Relaxed surfaces of Ta9B24Mg4Zn2Na (P6/mmm)

Miller indices refer to the conventional cell with roughly a = 5.3 Å, c = 19.3 Å. A slab's termination, or an adsorbate's site, needn't be the most stable one. Unless it was free, the lattice is the bulk crystal's, which may come from another functional.

A (11-22) slab (120 B, 20 Mg, 5 Na, 45 Ta and 10 Zn atoms), relaxed in r2SCAN with the first 76 atoms held:
200
Lattice="9.1958 0 0 0 19.9342 0 0 0 27.7223" pbc="T T F"
B 0 11.818 11.684
B 3.06 11.821 11.675
B 6.136 11.821 11.675
B 1.532 15.277 11.715
B 4.598 15.277 11.716
B 7.664 15.277 11.715
B 1.538 2.223 11.777
B 4.598 2.221 11.786
B 7.658 2.223 11.777
Mg 1.533 9.815 12.042
Mg 7.663 9.815 12.042
Zn 4.598 9.899 12.065
Ta 0 0.317 12.171
Ta 3.065 0.334 12.176
Ta 6.131 0.334 12.176
B 0 15.042 12.567
B 3.066 15.041 12.568
B 6.13 15.041 12.568
B 1.532 18.464 12.595
B 4.598 18.464 12.596
B 7.664 18.464 12.595
Ta 1.533 13.237 12.987
Ta 7.663 13.237 12.987
Ta 4.598 13.254 12.992
Zn 0 3.672 13.099
Mg 3.065 3.756 13.122
Mg 6.131 3.756 13.122
B 3.06 11.348 13.386
B 6.136 11.348 13.386
B 0 11.35 13.378
B 0 18.228 13.448
B 3.066 18.228 13.449
B 6.13 18.228 13.449
B 1.538 1.75 13.489
B 4.598 1.753 13.48
B 7.658 1.75 13.489
Na 0 6.432 13.861
Ta 1.533 16.399 13.861
Ta 4.598 16.399 13.861
Ta 7.663 16.399 13.861
B 1.538 11.114 14.234
B 4.598 11.111 14.242
B 7.658 11.114 14.234
B 0 1.514 14.344
B 3.06 1.516 14.336
B 6.136 1.516 14.336
B 0 14.57 14.274
B 3.066 14.57 14.274
B 6.13 14.57 14.274
Mg 3.065 9.108 14.6
Mg 6.131 9.108 14.6
Zn 0 9.192 14.624
Ta 4.598 19.544 14.73
Ta 1.533 19.561 14.735
Ta 7.663 19.561 14.735
B 1.532 14.334 15.127
B 4.598 14.335 15.126
B 7.664 14.334 15.127
B 0 17.756 15.155
B 3.066 17.757 15.154
B 6.13 17.757 15.154
Ta 3.065 12.53 15.546
Ta 6.131 12.53 15.546
Ta 0 12.547 15.551
Mg 1.533 3.049 15.681
Zn 4.598 2.965 15.657
Mg 7.663 3.049 15.681
B 1.538 10.641 15.945
B 4.598 10.643 15.937
B 7.658 10.641 15.945
B 0 1.046 16.039
B 3.06 1.043 16.047
B 6.136 1.043 16.047
B 1.532 17.521 16.007
B 4.598 17.521 16.007
B 7.664 17.521 16.007
Mg 2.872 1.924 7.005
Mg 6.324 1.924 7.005
Zn 0 3.13 7.053
B 0 16.381 7.503
B 1.587 19.826 7.556
B 7.609 19.826 7.556
Ta 4.598 14.542 8.013
Ta 1.487 14.665 7.98
Ta 7.709 14.665 7.98
B 0 19.67 7.991
B 3.06 12.92 8.319
B 6.135 12.92 8.319
B 0 12.956 8.331
B 3.025 19.585 8.28
B 6.171 19.585 8.28
B 4.598 2.928 8.373
B 1.524 3.094 8.491
B 7.672 3.094 8.491
Ta 1.514 17.827 8.695
Ta 7.682 17.827 8.695
Ta 4.598 17.888 8.838
B 3.073 16.037 9.033
B 6.123 16.037 9.033
B 4.598 12.506 9.053
B 1.527 12.611 9.089
B 7.669 12.611 9.089
B 3.068 2.888 9.155
B 6.128 2.888 9.155
B 0 16.01 9.197
B 0 2.914 9.274
Mg 2.997 10.672 9.441
Mg 6.199 10.672 9.441
Zn 0 10.694 9.55
Ta 1.542 1.028 9.622
Ta 4.598 1.016 9.637
Ta 7.654 1.028 9.622
Na 0 7.631 9.751
B 1.553 15.768 9.997
B 4.598 15.778 9.954
B 7.643 15.768 9.997
B 0 19.149 9.952
B 3.063 19.15 10.026
B 6.133 19.15 10.026
Zn 4.598 4.242 10.43
Mg 1.578 4.426 10.469
Mg 7.618 4.426 10.469
Ta 0 13.983 10.465
Ta 3.073 13.973 10.456
Ta 6.123 13.973 10.456
B 1.532 12.109 10.828
B 4.598 12.105 10.819
B 7.664 12.109 10.828
B 1.515 18.918 10.843
B 7.681 18.918 10.843
B 3.058 2.424 10.921
B 6.138 2.424 10.921
B 4.598 18.935 10.876
B 0 2.409 10.952
Ta 0 17.099 11.302
Ta 3.065 17.108 11.289
Ta 6.13 17.108 11.289
Na 4.598 6.947 11.759
Na 4.598 5.917 15.963
Ta 0 15.699 16.42
Ta 3.065 15.69 16.433
Ta 6.13 15.69 16.433
B 3.058 10.44 16.801
B 6.138 10.44 16.801
B 0 10.455 16.77
B 4.598 13.864 16.847
B 1.532 0.755 16.894
B 4.598 0.759 16.904
B 7.664 0.755 16.894
B 1.515 13.88 16.879
B 7.681 13.88 16.879
Mg 1.578 8.438 17.253
Mg 7.618 8.438 17.253
Zn 4.598 8.622 17.293
Ta 0 18.816 17.258
Ta 3.073 18.825 17.266
Ta 6.123 18.825 17.266
B 3.063 13.649 17.696
B 6.133 13.649 17.696
B 1.553 17.03 17.726
B 7.643 17.03 17.726
B 0 13.65 17.77
B 4.598 17.02 17.768
Na 0 5.233 17.971
Ta 1.542 11.836 18.1
Ta 4.598 11.848 18.085
Ta 7.654 11.836 18.1
Zn 0 2.17 18.173
Mg 2.997 2.192 18.282
Mg 6.199 2.192 18.282
B 0 9.95 18.449
B 0 16.788 18.525
B 1.527 0.253 18.634
B 7.669 0.253 18.634
B 3.068 9.976 18.568
B 6.128 9.976 18.568
B 4.598 0.358 18.669
B 3.073 16.761 18.689
B 6.123 16.761 18.689
Ta 4.598 14.91 18.884
Ta 1.514 14.971 19.028
Ta 7.682 14.971 19.028
B 1.524 9.77 19.231
B 7.672 9.77 19.231
B 4.598 9.936 19.35
B 3.025 13.214 19.442
B 6.171 13.214 19.442
B 0 19.842 19.391
B 3.06 19.878 19.403
B 6.135 19.878 19.403
B 0 13.128 19.731
Ta 1.487 18.133 19.742
Ta 7.709 18.133 19.742
Ta 4.598 18.256 19.709
B 1.587 12.972 20.167
B 7.609 12.972 20.167
B 0 16.417 20.219
Zn 0 9.734 20.669
Mg 2.872 10.94 20.718
Mg 6.324 10.94 20.718

A (10-10) slab (72 B, 12 Mg, 3 Na, 27 Ta and 6 Zn atoms), relaxed in r2SCAN with the first 40 atoms held:
120
Lattice="5.3092 0 0 0 19.2142 0 0 0 27.1616" pbc="T T F"
Ta 2.655 0 12.048
B 0.885 1.653 12.048
B 4.424 1.653 12.048
Ta 2.655 3.263 12.048
B 0.879 4.995 12.048
B 4.43 4.995 12.048
Zn 2.655 6.744 12.048
Na 2.655 9.607 12.048
Zn 2.655 12.47 12.048
B 0.879 14.219 12.048
B 4.43 14.219 12.048
Ta 2.655 15.952 12.048
B 0.885 17.561 12.048
B 4.424 17.561 12.048
Ta 0 0 13.581
B 1.77 1.653 13.58
B 3.539 1.653 13.58
Ta 0 3.28 13.581
B 1.767 4.995 13.586
B 3.542 4.995 13.586
Mg 0 6.831 13.581
Mg 0 12.383 13.581
B 1.767 14.219 13.586
B 3.542 14.219 13.586
Ta 0 15.934 13.581
B 1.77 17.561 13.58
B 3.539 17.561 13.58
Ta 2.655 0 15.113
B 0.885 1.653 15.114
B 4.425 1.653 15.114
Ta 2.655 3.28 15.113
B 0.888 4.995 15.108
B 4.421 4.995 15.108
Mg 2.655 6.831 15.113
Mg 2.655 12.383 15.113
B 0.888 14.219 15.108
B 4.421 14.219 15.108
Ta 2.655 15.934 15.113
B 0.885 17.561 15.114
B 4.425 17.561 15.114
Zn 0 6.112 7.214
Zn 0 13.102 7.214
B 1.789 1.625 7.405
B 3.52 1.625 7.405
B 1.802 4.831 7.434
B 3.507 4.831 7.434
B 1.802 14.383 7.434
B 3.507 14.383 7.434
B 1.789 17.59 7.405
B 3.52 17.59 7.405
Ta 0 0 7.491
Ta 0 3.261 7.515
Ta 0 15.953 7.515
Na 0 9.607 7.926
Mg 2.655 6.714 8.629
Mg 2.655 12.501 8.629
Ta 2.655 0 8.907
B 0.887 1.636 8.948
B 4.422 1.636 8.948
Ta 2.655 3.257 8.935
Ta 2.655 15.957 8.935
B 0.887 17.578 8.948
B 4.422 17.578 8.948
B 0.888 4.894 9.019
B 4.421 4.894 9.019
B 0.888 14.32 9.019
B 4.421 14.32 9.019
Mg 0 6.774 10.413
Mg 0 12.441 10.413
Ta 0 0 10.51
B 1.772 1.641 10.502
B 3.537 1.641 10.502
Ta 0 3.245 10.532
B 1.765 4.956 10.527
B 3.544 4.956 10.527
B 1.765 14.258 10.527
B 3.544 14.258 10.527
Ta 0 15.969 10.532
B 1.772 17.574 10.502
B 3.537 17.574 10.502
Na 0 9.607 16.167
Ta 0 0 16.644
Ta 0 3.243 16.644
B 1.771 4.956 16.635
B 3.538 4.956 16.635
Zn 0 6.727 16.641
Zn 0 12.488 16.641
B 1.771 14.258 16.635
B 3.538 14.258 16.635
Ta 0 15.971 16.644
B 1.774 1.638 16.654
B 3.536 1.638 16.654
B 1.774 17.576 16.654
B 3.536 17.576 16.654
Ta 2.655 0 18.249
B 0.887 1.628 18.207
B 4.422 1.628 18.207
Ta 2.655 3.248 18.217
B 0.88 4.897 18.174
B 4.429 4.897 18.174
B 0.88 14.317 18.174
B 4.429 14.317 18.174
Ta 2.655 15.966 18.217
B 0.887 17.586 18.207
B 4.422 17.586 18.207
Mg 2.655 6.632 18.304
Mg 2.655 12.582 18.304
Ta 0 3.238 19.642
Ta 0 15.976 19.642
Ta 0 0 19.667
B 1.808 4.829 19.696
B 3.501 4.829 19.696
B 1.808 14.386 19.696
B 3.501 14.386 19.696
B 1.787 1.625 19.753
B 3.522 1.625 19.753
B 1.787 17.589 19.753
B 3.522 17.589 19.753
Mg 0 6.132 20.216
Mg 0 13.082 20.216

A (10-10) slab (72 B, 12 Mg, 3 Na, 27 Ta and 6 Zn atoms), relaxed in r2SCAN:
120
Lattice="5.3092 0 0 0 19.2142 0 0 0 27.1715" pbc="T T F"
Mg 0 6.188 7.094
Mg 0 13.026 7.094
B 1.788 1.624 7.406
B 3.521 1.624 7.406
B 1.819 4.798 7.45
B 3.49 4.798 7.45
B 1.819 14.416 7.45
B 3.49 14.416 7.45
B 1.788 17.59 7.406
B 3.521 17.59 7.406
Ta 0 0 7.492
Ta 0 3.245 7.522
Ta 0 15.969 7.522
Zn 2.655 6.586 8.789
Zn 2.655 12.629 8.789
Ta 2.655 0 8.91
Ta 2.655 3.241 8.947
Ta 2.655 15.973 8.947
B 0.885 1.627 8.953
B 4.424 1.627 8.953
B 0.877 4.884 8.997
B 4.432 4.884 8.997
B 0.877 14.33 8.997
B 4.432 14.33 8.997
B 0.885 17.588 8.953
B 4.424 17.588 8.953
Na 2.655 9.607 9.554
Mg 0 6.76 10.375
Mg 0 12.454 10.375
Ta 0 0 10.511
B 1.772 1.631 10.509
B 3.537 1.631 10.509
Ta 0 3.238 10.529
B 1.765 4.933 10.538
B 3.544 4.933 10.538
B 1.765 14.281 10.538
B 3.544 14.281 10.538
Ta 0 15.976 10.529
B 1.772 17.584 10.509
B 3.537 17.584 10.509
Ta 2.655 0 12.04
B 0.894 4.973 12.045
B 4.416 4.973 12.045
Mg 2.655 6.795 12.029
Mg 2.655 12.419 12.029
B 0.894 14.241 12.045
B 4.416 14.241 12.045
B 0.883 1.64 12.054
B 4.426 1.64 12.054
Ta 2.655 3.247 12.06
Ta 2.655 15.967 12.06
B 0.883 17.574 12.054
B 4.426 17.574 12.054
Ta 0 0 13.586
B 1.771 1.639 13.586
B 3.538 1.639 13.586
Ta 0 3.262 13.586
B 1.769 4.979 13.586
B 3.54 4.979 13.586
Zn 0 6.757 13.586
Na 0 9.607 13.586
Zn 0 12.457 13.586
B 1.769 14.235 13.586
B 3.54 14.235 13.586
Ta 0 15.952 13.586
B 1.771 17.575 13.586
B 3.538 17.575 13.586
Ta 2.655 0 15.131
B 0.883 1.64 15.118
B 4.426 1.64 15.118
Ta 2.655 3.247 15.112
B 0.894 4.973 15.126
B 4.416 4.973 15.126
Mg 2.655 6.795 15.143
Mg 2.655 12.419 15.143
B 0.894 14.241 15.126
B 4.416 14.241 15.126
Ta 2.655 15.967 15.112
B 0.883 17.574 15.118
B 4.426 17.574 15.118
Ta 0 3.238 16.642
B 1.765 4.933 16.633
B 3.544 4.933 16.633
B 1.765 14.281 16.633
B 3.544 14.281 16.633
Ta 0 15.976 16.642
Ta 0 0 16.66
B 1.772 1.631 16.663
B 3.537 1.631 16.663
B 1.772 17.584 16.663
B 3.537 17.584 16.663
Mg 0 6.76 16.796
Mg 0 12.454 16.796
Na 2.655 9.607 17.617
B 0.885 1.627 18.218
B 4.424 1.627 18.218
Ta 2.655 3.241 18.224
B 0.877 4.884 18.174
B 4.432 4.884 18.174
B 0.877 14.33 18.174
B 4.432 14.33 18.174
Ta 2.655 15.973 18.224
B 0.885 17.588 18.218
B 4.424 17.588 18.218
Ta 2.655 0 18.262
Zn 2.655 6.586 18.382
Zn 2.655 12.629 18.382
Ta 0 3.245 19.649
Ta 0 15.969 19.649
Ta 0 0 19.679
B 1.819 4.798 19.722
B 3.49 4.798 19.722
B 1.819 14.416 19.722
B 3.49 14.416 19.722
B 1.788 1.624 19.766
B 3.521 1.624 19.766
B 1.788 17.59 19.766
B 3.521 17.59 19.766
Mg 0 6.188 20.078
Mg 0 13.026 20.078

A (10-13) slab (72 B, 12 Mg, 3 Na, 27 Ta and 6 Zn atoms), relaxed in r2SCAN with the first 44 atoms held:
120
Lattice="5.3092 0 0 2.6546 23.6527 0 0 0 25.9074" pbc="T T F"
B 4.425 23.208 10.904
B 6.194 23.208 10.904
Zn 2.655 12.811 10.987
Ta 5.309 20.971 11.185
Zn 5.309 5.478 11.383
B 4.425 18.735 11.466
B 6.194 18.735 11.466
B 0.888 3.161 11.612
B 4.421 3.161 11.612
Ta 5.309 16.519 11.762
Ta 5.309 0.877 11.853
B 4.43 14.232 12.007
B 6.188 14.232 12.007
B 3.54 22.314 12.149
B 7.078 22.314 12.149
Mg 5.309 11.847 12.181
Ta 2.655 20.078 12.43
Mg 2.655 4.655 12.679
B 3.539 17.841 12.712
B 7.079 17.841 12.712
B 1.767 2.273 12.849
B 3.542 2.273 12.849
Ta 2.655 15.64 13.017
Na 5.309 7.804 13.053
Ta 5.309 23.622 13.088
B 1.767 13.335 13.256
B 3.542 13.335 13.256
Mg 2.655 10.953 13.426
B 4.425 21.421 13.394
B 6.194 21.421 13.394
Ta 5.309 19.184 13.675
Mg 5.309 3.762 13.924
B 4.424 16.947 13.956
B 6.195 16.947 13.956
B 0.879 1.377 14.098
B 4.43 1.377 14.098
Ta 5.309 14.731 14.252
Ta 2.655 22.742 14.343
B 4.421 12.447 14.493
B 6.197 12.447 14.493
B 3.539 20.526 14.64
B 7.079 20.526 14.64
Zn 5.309 10.13 14.722
Ta 2.655 18.29 14.92
Ta 2.655 23.63 7.618
B 3.499 21.513 7.738
B 7.12 21.513 7.738
Zn 2.655 7.743 7.889
B 1.86 5.732 8.015
B 3.449 5.732 8.015
Mg 5.309 7.11 8.062
Ta 2.655 19.228 8.171
B 1.777 1.323 8.328
B 3.532 1.323 8.328
Ta 2.655 3.554 8.312
B 3.5 17.09 8.393
B 7.118 17.09 8.393
Mg 2.655 14.778 8.477
Ta 5.309 22.764 8.709
B 4.446 20.516 8.791
B 6.172 20.516 8.791
B 0.85 4.763 8.94
B 4.46 4.763 8.94
Na 2.655 10.401 9.185
Ta 5.309 18.317 9.245
Ta 5.309 2.637 9.35
B 4.414 16.069 9.482
B 6.205 16.069 9.482
B 0.888 0.46 9.666
B 4.421 0.46 9.666
Mg 5.309 13.718 9.696
Ta 2.655 21.89 9.978
Mg 2.655 6.357 10.231
B 3.544 19.675 10.217
B 7.074 19.675 10.217
B 1.782 4.015 10.387
B 3.527 4.015 10.387
Ta 2.655 1.749 10.605
Ta 2.655 17.455 10.576
B 1.772 15.185 10.786
B 3.537 15.185 10.786
Zn 2.655 2.907 15.155
B 3.543 16.057 15.243
B 7.075 16.057 15.243
B 1.77 0.445 15.317
B 3.539 0.445 15.317
Ta 2.655 13.862 15.445
Ta 5.309 21.835 15.527
B 1.781 11.604 15.725
B 3.528 11.604 15.725
Mg 2.655 9.265 15.877
B 4.42 19.596 15.876
B 6.198 19.596 15.876
Ta 5.309 17.355 16.159
Mg 5.309 1.886 16.404
B 4.448 15.175 16.605
B 6.17 15.175 16.605
B 3.549 23.203 16.62
B 7.07 23.203 16.62
Ta 5.309 12.98 16.72
Ta 2.655 20.962 16.837
Na 2.655 5.254 16.978
B 4.465 10.837 17.155
B 6.153 10.837 17.155
B 3.516 18.764 17.331
B 7.102 18.764 17.331
Ta 2.655 16.483 17.376
Mg 2.655 0.835 17.623
B 1.809 14.238 17.689
B 3.5 14.238 17.689
B 4.465 22.183 17.71
B 6.153 22.183 17.71
Ta 2.655 12.087 17.783
Ta 5.309 20.045 17.93
Mg 5.309 8.516 18.055
B 1.861 9.892 18.098
B 3.449 9.892 18.098
Zn 2.655 7.894 18.218
B 4.501 17.821 18.323
B 6.118 17.821 18.323
